Relaxed crystal structures

Hf3MoAs6 (P-31m), relaxed in r2SCAN+rVV10:
{"group": "P-31m", "cell": {"a": 6.41, "c": 6.256}, "sites": [["Hf", "1a", 0, 0, 0], ["Hf", "2d", "1/3", "2/3", 0.5], ["Mo", "1b", 0, 0, 0.5], ["As", "6k", 0.3326, 0, 0.2491]]}

Hf3MoAs6 (P21/m), relaxed in r2SCAN+rVV10:
{"group": "P2_1/m", "cell": {"a": 6.528, "b": 3.555, "c": 15.702, "beta": 90.9}, "sites": [["Hf", "2e", 0.7356, 0.25, 0.0901], ["Hf", "2e", 0.2265, 0.25, 0.4068], ["Hf", "2e", 0.7347, 0.25, 0.3037], ["Mo", "2e", 0.2443, 0.25, 0.1901], ["As", "2e", 0.4202, 0.75, 0.0922], ["As", "2e", 0.917, 0.75, 0.4126], ["As", "2e", 0.9144, 0.75, 0.1987], ["As", "2e", 0.4002, 0.75, 0.2955], ["As", "2e", 0.1301, 0.25, 0.0279], ["As", "2e", 0.6234, 0.25, 0.4739]]}

Hf3MoAs6 (P4/nmm), relaxed in r2SCAN+rVV10:
{"group": "P4/nmm", "origin": 2, "cell": {"a": 3.765, "c": 25.664}, "sites": [["Mo", "2a", 0.75, 0.25, 0], ["As", "2c", 0.25, 0.25, 0.0736], ["Hf", "2c", 0.25, 0.25, 0.8948], ["As", "4f", 0.75, 0.25, 0.1884], ["Hf", "2c", 0.25, 0.25, 0.2724], ["As", "2c", 0.25, 0.25, 0.6933], ["As", "2c", 0.25, 0.25, 0.3812], ["Hf", "2c", 0.25, 0.25, 0.5841], ["As", "2b", 0.75, 0.25, 0.5]]}

Hf3MoAs6 (P21/m), relaxed in r2SCAN+rVV10:
{"group": "P2_1/m", "cell": {"a": 6.566, "b": 3.59, "c": 16.529, "beta": 95.15}, "sites": [["Hf", "2e", 0.9416, 0.75, 0.0855], ["Hf", "2e", 0.4254, 0.75, 0.1731], ["Hf", "2e", 0.9655, 0.25, 0.3749], ["Mo", "2e", 0.4745, 0.25, 0.4335], ["As", "2e", 0.2403, 0.25, 0.0648], ["As", "2e", 0.7048, 0.25, 0.1434], ["As", "2e", 0.0391, 0.75, 0.2495], ["As", "2e", 0.3155, 0.25, 0.2888], ["As", "2e", 0.6461, 0.75, 0.3399], ["As", "2e", 0.2052, 0.75, 0.469]]}

Hf3MoAs6 (Pm), relaxed in r2SCAN+rVV10:
{"group": "Pm", "cell": {"a": 6.745, "b": 3.632, "c": 60.32, "beta": 89.17}, "sites": [["Hf", "1a", 0.221, 0, 0.0134], ["Hf", "1a", 0.7244, 0, 0.9871], ["As", "1b", 0.9123, 0.5, 0.0155], ["As", "1b", 0.4162, 0.5, 0.985], ["As", "1a", 0.6109, 0, 0.0312], ["As", "1a", 0.1189, 0, 0.9694], ["As", "1b", 0.3706, 0.5, 0.0439], ["As", "1b", 0.8818, 0.5, 0.9566], ["As", "1a", 0.0696, 0, 0.0595], ["As", "1a", 0.5849, 0, 0.941], ["Hf", "1b", 0.7606, 0.5, 0.0617], ["Hf", "1b", 0.2765, 0.5, 0.9389], ["Hf", "1b", 0.2572, 0.5, 0.088], ["Hf", "1b", 0.7798, 0.5, 0.9126], ["As", "1a", 0.5656, 0, 0.0901], ["As", "1a", 0.0888, 0, 0.9105], ["As", "1b", 0.8627, 0.5, 0.1057], ["As", "1b", 0.3899, 0.5, 0.8949], ["As", "1a", 0.0997, 0, 0.1185], ["As", "1a", 0.6302, 0, 0.882], ["As", "1b", 0.3966, 0.5, 0.1342], ["As", "1b", 0.9311, 0.5, 0.8664], ["Hf", "1a", 0.7047, 0, 0.1362], ["Hf", "1a", 0.2397, 0, 0.8644], ["Hf", "1a", 0.2013, 0, 0.1626], ["Hf", "1a", 0.7431, 0, 0.8379], ["As", "1b", 0.8932, 0.5, 0.1644], ["As", "1b", 0.4355, 0.5, 0.8361], ["As", "1a", 0.59, 0, 0.1802], ["As", "1a", 0.1366, 0, 0.8204], ["As", "1b", 0.3491, 0.5, 0.1934], ["As", "1b", 0.8993, 0.5, 0.8072], ["As", "1a", 0.0516, 0, 0.2092], ["As", "1a", 0.6049, 0, 0.7914], ["Hf", "1b", 0.7414, 0.5, 0.2102], ["Hf", "1b", 0.2957, 0.5, 0.7903], ["Hf", "1b", 0.2374, 0.5, 0.2377], ["Hf", "1b", 0.7986, 0.5, 0.763], ["As", "1a", 0.5518, 0, 0.2386], ["As", "1a", 0.1131, 0, 0.7622], ["As", "1b", 0.8365, 0.5, 0.2549], ["As", "1b", 0.398, 0.5, 0.7449], ["As", "1a", 0.0851, 0, 0.2695], ["As", "1a", 0.6526, 0, 0.7313], ["As", "1b", 0.3947, 0.5, 0.2827], ["As", "1b", -0.0302, 0.5, 0.7189], ["Hf", "1a", 0.6871, 0, 0.2853], ["Hf", "1a", 0.2611, 0, 0.7136], ["Mo", "1b", 0.0514, 0.5, 0.3015], ["Mo", "1b", 0.6304, 0.5, 0.6998], ["As", "1b", 0.7066, 0.5, 0.3207], ["As", "1b", 0.3039, 0.5, 0.6778], ["As", "1a", 0.2053, 0, 0.3259], ["As", "1a", 0.8096, 0, 0.6778], ["Hf", "1a", 0.5469, 0, 0.3482], ["Hf", "1a", 0.1223, 0, 0.6518], ["Hf", "1b", 0.0046, 0.5, 0.3509], ["Hf", "1b", 0.6524, 0.5, 0.6507], ["As", "1b", 0.3583, 0.5, 0.3742], ["As", "1a", -0.1676, 0, 0.3801], ["Mo", "1a", 0.456, 0, 0.4017], ["Mo", "1b", 0.0612, 0.5, 0.4001], ["As", "1a", 0.1651, 0, 0.4275], ["As", "1b", 0.687, 0.5, 0.4205], ["Hf", "1a", 0.5378, 0, 0.4511], ["Hf", "1b", -0.0386, 0.5, 0.4522], ["As", "1a", 0.8311, 0, 0.4812], ["As", "1b", 0.3207, 0.5, 0.4724], ["As", "1a", 0.4633, 0, 0.6265], ["As", "1b", -0.0327, 0.5, 0.6211], ["Mo", "1a", 0.1881, 0, 0.5999], ["Mo", "1b", 0.5776, 0.5, 0.5997], ["As", "1b", 0.3107, 0.5, 0.5714], ["As", "1a", 0.8161, 0, 0.5818], ["Mo", "1a", 0.0826, 0, 0.5524], ["Mo", "1b", 0.6978, 0.5, 0.5527], ["As", "1b", -0.0202, 0.5, 0.5255], ["As", "1a", 0.4662, 0, 0.5336], ["Hf", "1a", 0.192, 0, 0.5015], ["Hf", "1b", 0.6128, 0.5, 0.5025]]}

Hf3MoAs6 (Pmc21), relaxed in r2SCAN+rVV10:
{"group": "Pmc2_1", "cell": {"a": 3.635, "b": 44, "c": 6.789}, "sites": [["As", "2a", 0, 0.0169, 0.3011], ["Hf", "2b", 0.5, 0.0198, 1.0011], ["Mo", "2a", 0, 0.0359, 0.6624], ["Mo", "2b", 0.5, 0.055, 0.3697], ["As", "2b", 0.5, 0.0732, 0.76], ["Mo", "2a", 0, 0.0793, 0.0467], ["Hf", "2a", 0, 0.1083, 0.5524], ["As", "2b", 0.5, 0.1099, 0.2442], ["As", "2a", 0, 0.1346, 0.9386], ["As", "2b", 0.5, 0.1513, 0.693], ["As", "2a", 0, 0.173, 0.3937], ["Hf", "2b", 0.5, 0.177, 0.0833], ["Hf", "2b", 0.5, 0.2118, 0.5863], ["As", "2a", 0, 0.2152, 0.8939], ["As", "2b", 0.5, 0.2364, 0.1955], ["As", "2a", 0, 0.2538, 0.4341], ["As", "2b", 0.5, 0.2751, 0.7332], ["Hf", "2a", 0, 0.2782, 0.0419], ["Hf", "2a", 0, 0.3141, 0.5411], ["As", "2b", 0.5, 0.317, 0.2334], ["As", "2a", 0, 0.3383, 0.9327], ["As", "2b", 0.5, 0.3558, 0.695], ["As", "2a", 0, 0.3771, 0.3951], ["Hf", "2b", 0.5, 0.3801, 0.0871], ["Hf", "2b", 0.5, 0.416, 0.5871], ["As", "2a", 0, 0.4189, 0.8951], ["As", "2b", 0.5, 0.4403, 0.1951], ["As", "2a", 0, 0.4578, 0.4329], ["As", "2b", 0.5, 0.4791, 0.7329], ["Hf", "2a", 0, 0.482, 0.0408]]}

Hf3MoAs6 (P21/m), relaxed in r2SCAN+rVV10:
{"group": "P2_1/m", "cell": {"a": 6.774, "b": 3.658, "c": 58.734, "beta": 87.93}, "sites": [["Mo", "2e", 0.8467, 0.75, 0.0045], ["Mo", "2e", 0.2866, 0.75, 0.0252], ["As", "2e", 0.5906, 0.25, 0.0224], ["Mo", "2e", 0.9841, 0.25, 0.0367], ["Mo", "2e", 0.6987, 0.75, 0.0511], ["As", "2e", 0.0697, 0.75, 0.0655], ["Hf", "2e", 0.3701, 0.25, 0.0667], ["Hf", "2e", 0.8583, 0.25, 0.0927], ["As", "2e", 0.5644, 0.75, 0.0936], ["As", "2e", 0.2439, 0.25, 0.1117], ["As", "2e", 0.0005, 0.75, 0.1246], ["As", "2e", 0.6936, 0.25, 0.1408], ["Hf", "2e", 0.3835, 0.75, 0.1434], ["Hf", "2e", 0.8767, 0.75, 0.1698], ["As", "2e", 0.1845, 0.25, 0.1723], ["As", "2e", 0.4792, 0.75, 0.1882], ["As", "2e", 0.7135, 0.25, 0.2011], ["As", "2e", 0.0074, 0.75, 0.2171], ["Hf", "2e", 0.3153, 0.25, 0.2194], ["Hf", "2e", 0.8063, 0.25, 0.2463], ["As", "2e", 0.4978, 0.75, 0.2485], ["As", "2e", 0.1924, 0.25, 0.2645], ["As", "2e", 0.9509, 0.75, 0.2775], ["As", "2e", 0.6462, 0.25, 0.2935], ["Hf", "2e", 0.3374, 0.75, 0.2957], ["Hf", "2e", 0.8289, 0.75, 0.3226], ["As", "2e", 0.1364, 0.25, 0.3248], ["As", "2e", 0.4312, 0.75, 0.3408], ["As", "2e", 0.6646, 0.25, 0.3538], ["As", "2e", 0.9594, 0.75, 0.3698], ["Hf", "2e", 0.2668, 0.25, 0.372], ["Hf", "2e", 0.7584, 0.25, 0.3989], ["As", "2e", 0.4496, 0.75, 0.4011], ["As", "2e", 0.1447, 0.25, 0.4172], ["As", "2e", 0.9031, 0.75, 0.4302], ["As", "2e", 0.5983, 0.25, 0.4462], ["Hf", "2e", 0.2895, 0.75, 0.4484], ["Hf", "2e", 0.7811, 0.75, 0.4753], ["As", "2e", 0.0885, 0.25, 0.4775], ["As", "2e", 0.3833, 0.75, 0.4935]]}

Hf3MoAs6 (P21/m), no spin, relaxed in r2SCAN+rVV10:
{"group": "P2_1/m", "cell": {"a": 6.702, "b": 3.64, "c": 60.616, "beta": 89.03}, "sites": [["As", "2e", 0.2914, 0.25, 0.0084], ["Mo", "2e", 0.0089, 0.75, 0.017], ["Hf", "2e", 0.4982, 0.75, 0.036], ["As", "2e", 0.8031, 0.25, 0.041], ["As", "2e", 0.1088, 0.75, 0.0566], ["As", "2e", 0.349, 0.25, 0.0676], ["As", "2e", 0.6405, 0.75, 0.0828], ["Hf", "2e", 0.9489, 0.25, 0.0863], ["Hf", "2e", 0.4451, 0.25, 0.1111], ["As", "2e", 0.1357, 0.75, 0.1146], ["As", "2e", 0.8395, 0.25, 0.1298], ["As", "2e", 0.596, 0.75, 0.1408], ["As", "2e", 0.2855, 0.25, 0.1564], ["Hf", "2e", -0.0207, 0.75, 0.1614], ["Mo", "2e", 0.4841, 0.75, 0.1804], ["As", "2e", 0.7639, 0.25, 0.1889], ["As", "2e", 0.1763, 0.75, 0.2059], ["Mo", "2e", 0.4567, 0.25, 0.2144], ["Hf", "2e", 0.9614, 0.25, 0.2337], ["As", "2e", 0.6565, 0.75, 0.2383], ["As", "2e", 0.3433, 0.25, 0.2539], ["As", "2e", 0.1, 0.75, 0.2655], ["As", "2e", 0.808, 0.25, 0.2811], ["Hf", "2e", 0.4965, 0.75, 0.2831], ["Hf", "2e", 0.9939, 0.75, 0.3095], ["As", "2e", 0.3071, 0.25, 0.3109], ["As", "2e", 0.5925, 0.75, 0.328], ["As", "2e", 0.8441, 0.25, 0.3416], ["As", "2e", 0.1482, 0.75, 0.3545], ["Hf", "2e", 0.4424, 0.25, 0.3583], ["Mo", "2e", 0.8004, 0.75, 0.3731], ["As", "2e", 0.4615, 0.75, 0.3939], ["As", "2e", 0.9585, 0.25, 0.3967], ["Hf", "2e", 0.2883, 0.25, 0.4209], ["Hf", "2e", 0.7707, 0.75, 0.4229], ["As", "2e", 0.6014, 0.25, 0.4488], ["As", "2e", 0.1054, 0.75, 0.447], ["Hf", "2e", 0.9331, 0.25, 0.4734], ["Hf", "2e", 0.4195, 0.75, 0.4737], ["As", "2e", 0.2492, 0.25, 0.5006]]}

Hf3MoAs6 (Pmc21), relaxed in r2SCAN+rVV10:
{"group": "Pmc2_1", "cell": {"a": 3.617, "b": 60.638, "c": 6.701}, "sites": [["Hf", "2a", 0, 0.0035, 0.0076], ["As", "2b", 0.5, 0.0185, 0.2816], ["As", "2a", 0, 0.0354, 0.7284], ["Hf", "2b", 0.5, 0.0502, 1.0004], ["Mo", "2b", 0.5, 0.0566, 0.504], ["As", "2a", 0, 0.0674, 0.2504], ["As", "2b", 0.5, 0.0866, 0.7626], ["Mo", "2a", 0, 0.0964, 0.5118], ["Hf", "2a", 0, 0.1046, 0.0153], ["As", "2b", 0.5, 0.1194, 0.3057], ["As", "2a", 0, 0.1349, 0.709], ["Hf", "2b", 0.5, 0.1481, 1], ["Mo", "2b", 0.5, 0.1586, 0.502], ["As", "2a", 0, 0.1685, 0.2376], ["As", "2b", 0.5, 0.1874, 0.7877], ["Mo", "2a", 0, 0.1954, 0.5143], ["Hf", "2a", 0, 0.2137, 0.0091], ["As", "2b", 0.5, 0.2191, 0.3151], ["As", "2a", 0, 0.2348, 0.6225], ["As", "2b", 0.5, 0.2458, 0.8668], ["As", "2a", 0, 0.2612, 0.158], ["Hf", "2b", 0.5, 0.2644, 0.4684], ["Hf", "2b", 0.5, 0.2897, 0.9667], ["As", "2a", 0, 0.2924, 0.6588], ["As", "2b", 0.5, 0.3078, 0.3577], ["As", "2a", 0, 0.3204, 0.1176], ["As", "2b", 0.5, 0.3361, 0.8204], ["Hf", "2a", 0, 0.3382, 0.5109], ["Hf", "2a", 0, 0.3644, 0.0111], ["As", "2b", 0.5, 0.3665, 0.3202], ["As", "2a", 0, 0.3821, 0.6189], ["As", "2b", 0.5, 0.3948, 0.8589], ["As", "2a", 0, 0.4104, 0.1571], ["Hf", "2b", 0.5, 0.4125, 0.4663], ["Hf", "2b", 0.5, 0.4387, 0.9663], ["As", "2a", 0, 0.4408, 0.6571], ["As", "2b", 0.5, 0.4564, 0.3587], ["As", "2a", 0, 0.4692, 0.1186], ["As", "2b", 0.5, 0.4848, 0.8203], ["Hf", "2a", 0, 0.4869, 0.5111]]}

Hf3MoAs6 (Pmc21), relaxed in r2SCAN+rVV10:
{"group": "Pmc2_1", "cell": {"a": 3.63, "b": 15.266, "c": 6.639}, "sites": [["Hf", "2b", 0.5, 0.0218, 0.494], ["As", "2a", 0, 0.0752, 0.2074], ["As", "2b", 0.5, 0.1427, 0.7871], ["Mo", "2a", 0, 0.1782, 0.5096], ["Hf", "2a", 0, 0.2475, 0.0095], ["As", "2b", 0.5, 0.272, 0.3186], ["As", "2a", 0, 0.3326, 0.6251], ["As", "2b", 0.5, 0.3752, 0.8693], ["As", "2a", 0, 0.4365, 0.1645], ["Hf", "2b", 0.5, 0.4518, 0.4741]]}

Hf3MoAs6 (P21/m), relaxed in r2SCAN+rVV10:
{"group": "P2_1/m", "cell": {"a": 8.972, "b": 3.611, "c": 22.922, "beta": 97.12}, "sites": [["Hf", "2e", 0.0978, 0.25, 0.3604], ["Hf", "2e", 0.1385, 0.25, 0.9195], ["Hf", "2e", 0.2158, 0.25, 0.2174], ["Hf", "2e", 0.2598, 0.25, 0.7712], ["Hf", "2e", 0.3614, 0.25, 0.0707], ["Hf", "2e", 0.8214, 0.25, 0.4421], ["Mo", "2e", 0.3984, 0.25, 0.6343], ["Mo", "2e", 0.6716, 0.25, 0.5599], ["As", "2e", 0.0545, 0.25, 0.0357], ["As", "2e", 0.3826, 0.25, 0.5233], ["As", "2e", 0.3891, 0.25, 0.3668], ["As", "2e", 0.4196, 0.25, 0.8868], ["As", "2e", 0.5102, 0.25, 0.1894], ["As", "2e", 0.5651, 0.25, 0.7339], ["As", "2e", 0.6551, 0.25, 0.023], ["As", "2e", 0.7741, 0.25, 0.3248], ["As", "2e", 0.8172, 0.25, 0.875], ["As", "2e", 0.9032, 0.25, 0.1718], ["As", "2e", 0.9457, 0.25, 0.7267], ["As", "2e", 0.9557, 0.25, 0.5588]]}
